Relaxed crystal structures

Ra3LaO4 (C2/m), relaxed in r2SCAN:
{"group": "C2/m", "cell": {"a": 13.133, "b": 3.881, "c": 6.876, "beta": 100.83}, "sites": [["Ra", "2a", 0, 0, 0], ["Ra", "4i", 0.2489, 0, 0.7468], ["La", "2d", 0, 0.5, 0.5], ["O", "4i", 0.1046, 0, 0.3999], ["O", "4i", 0.3849, 0, 0.1679]]}

Ca3LaO4 (C2/m), relaxed in r2SCAN:
{"group": "C2/m", "cell": {"a": 11.576, "b": 3.432, "c": 6.022, "beta": 100.68}, "sites": [["Ca", "2a", 0, 0, 0], ["Ca", "4i", 0.2509, 0, 0.7552], ["La", "2d", 0, 0.5, 0.5], ["O", "4i", 0.134, 0, 0.3639], ["O", "4i", 0.3757, 0, 0.1189]]}

Sr3LaO4 (C2/m), relaxed in r2SCAN:
{"group": "C2/m", "cell": {"a": 12.105, "b": 3.638, "c": 6.311, "beta": 100.37}, "sites": [["Sr", "2a", 0, 0, 0], ["Sr", "4i", 0.2515, 0, 0.7516], ["La", "2d", 0, 0.5, 0.5], ["O", "4i", 0.1224, 0, 0.3782], ["O", "4i", 0.3772, 0, 0.1338]]}

LaTh3S4 (C2/m), relaxed in r2SCAN:
{"group": "C2/m", "cell": {"a": 13.534, "b": 4.075, "c": 7.029, "beta": 99.78}, "sites": [["La", "2a", 0, 0, 0], ["Th", "2d", 0, 0.5, 0.5], ["Th", "4i", 0.2525, 0, 0.7473], ["S", "4i", 0.1243, 0, 0.3791], ["S", "4i", 0.3715, 0, 0.1285]]}

Ra3CaO4 (C2/m), relaxed in r2SCAN:
{"group": "C2/m", "cell": {"a": 12.927, "b": 3.879, "c": 6.808, "beta": 101}, "sites": [["Ra", "2a", 0, 0, 0], ["Ra", "4i", 0.2441, 0, 0.7391], ["Ca", "2d", 0, 0.5, 0.5], ["O", "4i", 0.1115, 0, 0.3947], ["O", "4i", 0.3833, 0, 0.1661]]}

Ra3LaO4 (C2/m), relaxed in PBEsol:
{"group": "C2/m", "cell": {"a": 12.976, "b": 3.842, "c": 6.799, "beta": 100.81}, "sites": [["Ra", "2a", 0, 0, 0], ["Ra", "4i", 0.2494, 0, 0.7471], ["La", "2d", 0, 0.5, 0.5], ["O", "4i", 0.1045, 0, 0.4004], ["O", "4i", 0.3842, 0, 0.1675]]}

Ba3YO4 (C2/m), relaxed in r2SCAN:
{"group": "C2/m", "cell": {"a": 12.643, "b": 3.667, "c": 6.608, "beta": 101.43}, "sites": [["Ba", "2a", 0, 0, 0], ["Ba", "4i", 0.2495, 0, 0.7465], ["Y", "2d", 0, 0.5, 0.5], ["O", "4i", 0.1013, 0, 0.4026], ["O", "4i", 0.3874, 0, 0.1759]]}
